Relaxed structures from a DFT study of interstitial O in a stack of monoclinic HfO2(001) between Ti3AlC(001) electrodes

They can include metastable forms and reference structures, such as a clean host or a free molecule. Learned potentials proposed many of the starting structures, and made any amorphous part.

A periodic cell (Al24C16Hf60O121Ti56, net moment 0.3 μB), relaxed in r2SCAN:
277
Lattice="11.465 0 0 0.1213 11.555 0 -0.1703 -0.0264 27.0617" pbc="T T T"
Al 5.293 0.031 0.008
Al 11.033 0.038 0.05
Ti 5.653 3.114 0.003
Ti 2.628 6.075 0.037
Al 8.404 8.838 0.017
Al 8.317 3.09 0.226
Al 5.476 5.788 0.207
Al 2.579 8.814 0.172
Ti 1.124 1.602 1.824
Ti 6.897 10.236 1.837
Ti 3.957 1.563 1.861
Ti 1.129 4.446 1.883
Ti 9.771 7.306 1.927
C 2.495 0.124 1.963
C 8.241 0.111 2.031
Ti 6.805 1.542 2.034
Ti 9.722 1.529 2.046
C 11.143 3.001 2.046
Ti 3.945 4.393 2.02
Ti 6.955 7.381 1.969
C 5.465 8.766 1.984
C 11.204 8.774 2.009
Ti 4.06 10.228 2.022
Ti 9.737 10.184 1.963
C 5.41 3.001 2.097
Ti 9.756 4.471 2.138
C 2.575 5.883 2.103
C 8.316 5.889 2.069
Ti 1.128 7.302 2.059
Ti 4.059 7.288 2.12
Ti 1.146 10.255 2.059
Ti 6.851 4.47 2.225
Ti 8.184 0.02 4.111
Al 5.381 0.106 4.113
Al 11.103 0.13 4.085
Ti 2.558 0.234 4.071
Al 2.545 2.994 4.132
Ti 11.268 3.037 4.144
Ti 11.112 8.715 4.103
Al 2.604 8.764 4.098
Ti 5.579 8.829 4.092
Al 8.335 8.775 4.113
Ti 5.313 2.916 4.185
Al 8.293 2.984 4.159
Ti 2.512 5.77 4.178
Al 5.446 5.892 4.174
Al 11.183 5.884 4.172
Ti 8.368 5.992 4.206
Ti 1.15 10.261 6.045
Ti 9.727 1.505 6.149
Ti 4.035 10.227 6.113
C 2.51 0.126 6.177
C 8.243 0.088 6.202
Ti 6.835 1.546 6.232
C 11.139 2.998 6.244
Ti 6.853 4.463 6.207
Ti 4.065 7.314 6.156
C 5.477 8.794 6.18
C 11.212 8.768 6.201
Ti 9.734 10.15 6.205
Ti 1.162 1.625 6.29
C 5.427 2.989 6.295
Ti 3.937 4.381 6.29
Ti 9.747 4.458 6.259
C 2.587 5.892 6.284
Ti 1.161 7.33 6.256
Ti 6.966 7.397 6.304
Ti 4.022 1.489 6.414
Ti 1.115 4.463 6.449
C 8.312 5.894 6.37
Ti 9.776 7.328 6.399
Ti 6.889 10.245 6.377
Al 2.661 8.884 8.037
Al 11.037 0.042 8.096
Al 8.328 2.928 8.084
Al 5.434 5.887 8.11
Ti 5.486 8.687 8.249
Ti 8.193 0.182 8.296
Al 2.615 3.049 8.287
Al 11.126 5.878 8.265
Ti 11.451 8.959 8.318
Ti 2.378 11.541 8.278
Al 5.235 0.112 8.434
Ti 11.132 2.757 8.38
Ti 5.393 3.219 8.373
Ti 2.679 6.171 8.423
Ti 8.331 5.551 8.54
Al 8.596 8.765 8.52
O 6.693 10.388 8.467
O 3.531 3.232 9.928
O 10.275 5.853 9.937
O 2.431 0.736 10.018
O 7.994 0.831 10.198
O 5.756 8.245 10.151
O 11.315 8.611 10.228
O 0.225 2.39 10.345
O 5.183 11.494 10.345
O 2.557 6.714 10.446
O 7.534 4.748 10.492
Hf 6.407 6.398 10.891
Hf 1.806 8.517 10.891
Hf 3.995 1.577 11.04
Hf 10.893 4.133 10.962
Hf 7.749 2.754 11.123
Hf 8.86 10.807 11.071
Hf 0.81 0.646 11.238
Hf 3.168 4.941 11.229
Hf 10.079 7.419 11.295
Hf 5.404 9.758 11.379
O 5.785 2.503 11.497
O 10.366 0.095 11.725
O 1.189 4.693 11.695
O 8.092 7.137 11.716
O 3.47 9.385 11.692
O 5.065 5.366 12.094
O 9.594 3.081 12.155
O 7.319 10.037 12.222
O 2.705 0.761 12.447
O 0.512 7.608 12.387
O 1.22 10.165 12.473
O 3.504 3.173 12.562
O 10.359 5.584 12.572
O 8.071 0.931 12.671
O 5.813 7.849 12.66
O 9.671 8.799 12.853
O 0.448 1.66 13.046
O 7.362 3.83 13.06
O 2.834 6.064 13.126
O 5.079 10.809 13.181
Hf 5.395 3.539 13.447
Hf 9.927 1.229 13.518
Hf 0.822 5.832 13.536
Hf 7.684 8.177 13.5
Hf 3.054 10.453 13.531
Hf 9.054 4.549 13.882
Hf 4.507 6.843 13.921
Hf 11.444 9.172 13.881
Hf 6.876 11.501 13.927
Hf 2.2 2.221 13.982
O 5.771 1.72 14.248
O 1.263 4.007 14.325
O 8.214 6.393 14.311
O 3.55 8.617 14.295
O 10.557 11.001 14.334
O 9.974 2.878 14.845
O 5.436 5.15 14.832
O 0.887 7.468 14.931
O 7.771 9.801 14.868
O 3.079 0.506 14.977
O 8.456 0.793 15.205
O 3.873 3.107 15.175
O 10.795 5.421 15.175
O 6.242 7.734 15.208
O 1.629 10.029 15.166
O 8.046 4.256 15.721
O 10.317 8.806 15.652
O 1.12 1.901 15.779
O 3.546 6.565 15.814
O 5.894 11.214 15.809
Hf 4.763 1.417 16.136
Hf 0.209 3.736 16.131
Hf 7.131 6.057 16.138
Hf 2.556 8.337 16.149
Hf 9.462 10.656 16.121
Hf 8.517 2.44 16.526
Hf 10.864 7.049 16.546
Hf 1.619 0.094 16.587
Hf 3.958 4.719 16.55
Hf 6.298 9.366 16.557
O 6.506 2.168 16.89
O 1.949 4.463 16.906
O 4.289 9.106 16.906
O 8.861 6.705 16.976
O 11.199 11.302 16.955
O 10.4 2.701 17.473
O 5.854 5.024 17.511
O 1.293 7.314 17.534
O 8.199 9.636 17.519
O 3.523 0.387 17.556
O 8.806 0.552 17.781
O 4.236 2.846 17.776
O 11.154 5.175 17.801
O 6.598 7.485 17.814
O 2.036 9.778 17.831
O 1.249 1.102 18.409
O 8.146 3.491 18.354
O 3.603 5.684 18.443
O 10.496 8.124 18.352
O 5.934 10.333 18.426
Hf 10.697 0.823 18.743
Hf 6.142 3.15 18.731
Hf 1.591 5.442 18.765
Hf 8.49 7.779 18.781
Hf 3.934 10.068 18.787
Hf 2.995 1.808 19.186
Hf 9.868 4.174 19.158
Hf 5.336 6.462 19.193
Hf 0.759 8.751 19.201
Hf 7.676 11.078 19.174
O 6.619 1.336 19.527
O 1.991 3.575 19.506
O 4.337 8.227 19.543
O 11.351 10.586 19.62
O 9.049 6.029 19.677
O 10.754 2.495 20.04
O 1.66 7.076 20.135
O 3.89 0.13 20.155
O 6.267 4.771 20.164
O 8.571 9.403 20.157
O 4.679 2.734 20.349
O 9.245 0.4 20.369
O 0.13 5.021 20.448
O 7.011 7.348 20.42
O 2.454 9.638 20.54
O 8.782 3.846 20.952
O 11.134 8.408 21.008
O 6.637 10.8 21.01
O 1.958 1.478 21.077
O 4.356 6.17 21.064
Hf 5.526 1.005 21.336
Hf 0.995 3.301 21.342
Hf 7.917 5.654 21.439
Hf 3.394 7.94 21.438
Hf 10.289 10.285 21.403
Hf 9.236 2.042 21.718
Hf 4.848 4.321 21.797
Hf 0.228 6.635 21.819
Hf 7.097 8.992 21.829
Hf 2.464 11.222 21.923
O 2.794 3.948 22.116
O 7.276 1.631 22.224
O 5.086 8.73 22.21
O 0.509 10.891 22.385
O 11.132 2.265 22.506
O 9.727 5.964 22.5
O 2.098 6.852 22.671
O 4.237 0.029 22.786
O 6.678 4.633 22.833
O 9.059 9.222 22.76
O 9.557 0.225 22.942
O 5.028 2.451 22.893
O 7.424 7.193 22.976
O 0.525 4.722 23.14
O 2.84 9.333 23.293
O 8.857 3.138 23.572
O 11.322 7.764 23.606
O 4.431 5.306 23.672
O 6.774 10.079 23.672
O 1.937 0.715 23.869
Hf 2.474 4.874 23.926
Hf -0.07 0.849 23.975
Hf 9.315 7.385 24.045
Hf 6.973 2.536 24.081
Hf 4.797 9.778 24.115
Hf 3.774 1.582 24.325
Hf 10.284 4.312 24.297
Hf 6.143 6.162 24.427
Hf 8.638 10.671 24.371
Hf 1.612 8.14 24.5
O 5.346 7.971 24.87
O 7.621 0.815 24.964
O 2.658 3.205 25.024
O 8.209 5.931 24.991
O 11.127 2.608 25.051
O 2.261 6.397 25.177
O 5.356 2.37 25.31
O 10.556 11.245 25.319
O 9.027 8.856 25.405
O 4.3 11.451 25.417
Ti 5.2 8.487 26.902
Ti 2.553 11.434 26.93
Ti 7.941 0.372 26.99
Al 2.436 3.034 26.95
Ti 10.897 3.026 26.96
Ti 8.029 5.674 26.969
Al 10.923 5.821 26.955
Ti 11.071 8.725 26.976

A periodic cell (Al24C16Hf60O121Ti56, net moment 1.3 μB), relaxed in r2SCAN:
277
Lattice="11.465 0 0 0.1213 11.555 0 -0.1703 -0.0264 27.0617" pbc="T T T"
Ti 2.753 6.144 0.021
Al 8.509 8.885 0.01
Al 11.182 0.102 0.064
Al 8.409 3.143 0.206
Al 5.589 5.851 0.219
Al 2.706 8.867 0.169
Ti 4.065 1.639 1.844
Ti 1.223 1.663 1.846
Ti 7.024 10.305 1.791
C 2.607 0.198 1.947
Ti 1.256 4.508 1.868
Ti 9.879 7.394 1.907
C 8.353 0.182 1.99
Ti 6.899 1.592 2.007
C 11.256 3.076 2.037
Ti 4.068 4.465 2.025
C 8.427 5.961 2.001
Ti 7.06 7.453 1.96
C 5.582 8.848 1.975
C 11.323 8.853 2.021
Ti 4.203 10.333 1.986
Ti 9.871 10.273 1.959
Ti 9.816 1.625 2.071
C 5.525 3.064 2.1
Ti 9.883 4.559 2.119
C 2.697 5.956 2.082
Ti 1.233 7.358 2.054
Ti 4.16 7.385 2.13
Ti 1.299 10.296 2.103
Ti 6.981 4.517 2.212
Ti 8.267 0.108 4.095
Al 5.497 0.197 4.121
Al 11.229 0.203 4.079
Ti 2.712 0.312 4.062
Al 2.678 3.067 4.125
Al 8.4 3.054 4.133
Ti 11.405 3.122 4.127
Al 5.564 5.971 4.146
Al 11.312 5.96 4.133
Ti 8.515 6.101 4.111
Ti 11.224 8.774 4.106
Al 2.738 8.855 4.091
Al 8.455 8.879 4.082
Ti 5.703 8.972 4.085
Ti 5.441 2.97 4.198
Ti 2.618 5.838 4.154
Ti 1.302 10.311 6.016
Ti 9.84 1.629 6.091
Ti 7.002 4.53 6.136
Ti 4.146 7.437 6.093
C 2.65 0.205 6.151
C 8.374 0.196 6.188
C 11.281 3.085 6.232
Ti 9.922 4.581 6.191
C 2.715 5.973 6.24
C 8.442 5.982 6.183
Ti 1.235 7.364 6.238
Ti 7.104 7.518 6.23
C 5.6 8.877 6.167
C 11.327 8.864 6.197
Ti 9.842 10.247 6.201
Ti 4.216 10.35 6.223
Ti 6.936 1.62 6.325
Ti 1.285 1.689 6.273
C 5.557 3.086 6.34
Ti 4.081 4.473 6.28
Ti 1.282 4.51 6.447
Ti 9.896 7.418 6.386
Ti 7.008 10.359 6.442
Ti 4.123 1.615 6.474
Al 11.173 0.104 8.028
Al 5.554 6.018 7.969
Al 2.728 8.922 8.029
Al 8.577 3.133 8.1
Ti 2.384 0.041 8.249
Ti 8.431 0.452 8.293
Al 2.784 3.144 8.322
Ti 8.305 5.874 8.273
Al 11.268 5.918 8.283
Ti 2.808 6.235 8.335
Ti 5.537 8.652 8.258
Al 8.519 8.923 8.296
Ti 0.061 9.005 8.319
Al 5.417 0.101 8.434
Ti 11.283 2.79 8.361
Ti 5.821 3.454 8.485
O 2.409 0.549 10.059
O 3.351 3.271 10.089
O 10.97 5.934 10.062
O 5.892 8.223 10.144
O 8.729 8.976 10.13
O 7.902 0.584 10.181
O 8.342 6.192 10.2
O 11.312 8.635 10.204
O 0.275 2.396 10.344
O 6.587 4.022 10.252
O 5.191 11.364 10.287
O 2.594 6.555 10.363
Hf 6.436 6.328 10.885
Hf 1.725 8.336 10.924
Hf 3.948 1.519 11.005
Hf 10.854 4.106 10.965
Hf 9.82 7.374 11.062
Hf 0.756 0.627 11.236
Hf 7.603 2.498 11.151
Hf 8.794 10.657 11.232
Hf 3.08 4.883 11.414
Hf 5.32 9.676 11.405
O 10.328 0.05 11.713
O 3.394 9.258 11.684
O 5.719 2.052 11.809
O 1.13 4.563 11.832
O 9.47 3.007 12.087
O 4.991 5.331 12.17
O 7.197 9.991 12.321
O 2.646 0.738 12.447
O 0.444 7.538 12.387
O 1.161 10.102 12.464
O 3.48 3.125 12.638
O 10.23 5.515 12.551
O 5.781 7.759 12.633
O 8.045 0.804 12.696
O 9.561 8.721 12.767
O 7.268 3.814 12.943
O 0.387 1.632 13.039
O 2.729 6.051 13.165
O 4.972 10.78 13.171
Hf 9.887 1.178 13.529
Hf 5.346 3.441 13.498
Hf 7.621 8.109 13.514
Hf 2.962 10.399 13.531
Hf 0.679 5.785 13.55
Hf 8.951 4.481 13.833
Hf 11.354 9.089 13.832
Hf 4.463 6.775 13.924
Hf 2.134 2.176 14.007
Hf 6.765 11.447 13.96
O 8.119 6.321 14.281
O 3.498 8.569 14.297
O 10.474 10.927 14.308
O 5.798 1.705 14.406
O 1.218 3.977 14.377
O 9.897 2.843 14.82
O 5.361 5.084 14.865
O 0.797 7.423 14.935
O 7.683 9.764 14.888
O 2.998 0.454 14.986
O 8.408 0.744 15.224
O 3.801 3.035 15.222
O 10.703 5.373 15.172
O 6.153 7.666 15.215
O 1.548 9.971 15.158
O 10.206 8.736 15.602
O 7.925 4.177 15.68
O 1.018 1.841 15.773
O 3.467 6.508 15.814
O 5.78 11.141 15.817
Hf 0.139 3.694 16.135
Hf 7.052 5.991 16.138
Hf 2.49 8.286 16.14
Hf 9.39 10.597 16.115
Hf 4.699 1.37 16.189
Hf 8.436 2.391 16.53
Hf 10.788 7.01 16.539
Hf 1.542 0.041 16.587
Hf 3.881 4.673 16.567
Hf 6.22 9.307 16.566
O 1.877 4.397 16.941
O 4.212 9.046 16.927
O 6.445 2.086 16.964
O 8.783 6.648 16.971
O 11.124 11.241 16.959
O 10.318 2.657 17.471
O 5.781 4.981 17.528
O 1.217 7.273 17.532
O 8.123 9.591 17.517
O 3.437 0.339 17.573
O 8.74 0.508 17.794
O 4.173 2.804 17.809
O 11.082 5.138 17.804
O 6.527 7.441 17.821
O 1.963 9.74 17.835
O 10.422 8.11 18.329
O 1.173 1.081 18.4
O 8.078 3.482 18.352
O 3.53 5.655 18.45
O 5.862 10.302 18.427
Hf 10.626 0.792 18.742
Hf 6.077 3.117 18.759
Hf 1.518 5.404 18.774
Hf 8.419 7.749 18.774
Hf 3.861 10.039 18.798
Hf 2.916 1.772 19.2
Hf 9.798 4.145 19.16
Hf 5.262 6.428 19.199
Hf 0.686 8.72 19.193
Hf 7.606 11.046 19.174
O 1.932 3.549 19.539
O 6.568 1.312 19.558
O 4.275 8.2 19.557
O 11.306 10.566 19.636
O 8.993 6.008 19.683
O 10.686 2.468 20.049
O 1.587 7.054 20.133
O 8.496 9.374 20.144
O 3.832 0.109 20.159
O 6.205 4.751 20.185
O 9.189 0.367 20.381
O 4.614 2.713 20.371
O 6.944 7.317 20.425
O 0.068 4.99 20.459
O 2.387 9.621 20.555
O 8.727 3.827 20.963
O 11.057 8.383 20.998
O 6.56 10.771 21.005
O 1.885 1.448 21.081
O 4.275 6.141 21.065
Hf 5.462 0.982 21.344
Hf 0.935 3.274 21.369
Hf 7.867 5.637 21.441
Hf 3.325 7.922 21.441
Hf 10.247 10.268 21.409
Hf 9.195 2.017 21.722
Hf 4.786 4.309 21.811
Hf 0.168 6.612 21.812
Hf 7.013 8.967 21.805
Hf 2.382 11.209 21.957
O 7.229 1.605 22.223
O 2.732 3.922 22.152
O 5.01 8.701 22.221
O 11.098 2.192 22.519
O 9.673 5.978 22.503
O 0.442 10.85 22.454
O 2.029 6.836 22.673
O 8.966 9.225 22.73
O 4.157 0.022 22.795
O 6.632 4.617 22.844
O 4.985 2.436 22.896
O 9.511 0.203 22.954
O 7.367 7.187 22.987
O 0.441 4.721 23.16
O 2.778 9.328 23.31
O 8.826 3.117 23.567
O 11.264 7.772 23.587
O 6.674 10.093 23.637
O 4.388 5.313 23.683
O 1.875 0.756 23.891
Hf 2.402 4.898 23.934
Hf 9.269 7.454 24.01
Hf 11.304 0.855 24.057
Hf 6.918 2.551 24.058
Hf 4.72 9.767 24.125
Hf 3.727 1.604 24.328
Hf 10.171 4.358 24.336
Hf 8.493 10.711 24.314
Hf 6.118 6.144 24.428
Hf 1.545 8.162 24.518
O 8.309 5.875 24.922
O 5.349 7.972 24.871
O 7.495 0.839 24.951
O 11.096 2.682 25.038
O 2.644 3.243 25.042
O 2.294 6.446 25.173
O 5.313 2.452 25.31
O 8.958 8.938 25.344
O 4.338 11.494 25.412
O 10.054 -0.001 25.483
Ti 8.256 0.428 26.921
Ti 8.15 5.724 26.931
Ti 5.306 8.537 26.888
Ti 2.598 11.475 26.897
Al 5.253 0.088 27.013
Al 2.516 3.099 26.953
Ti 10.971 3.094 26.961
Al 11.042 5.901 26.953
Ti 11.211 8.802 26.994
Ti 5.557 3.158 27.051
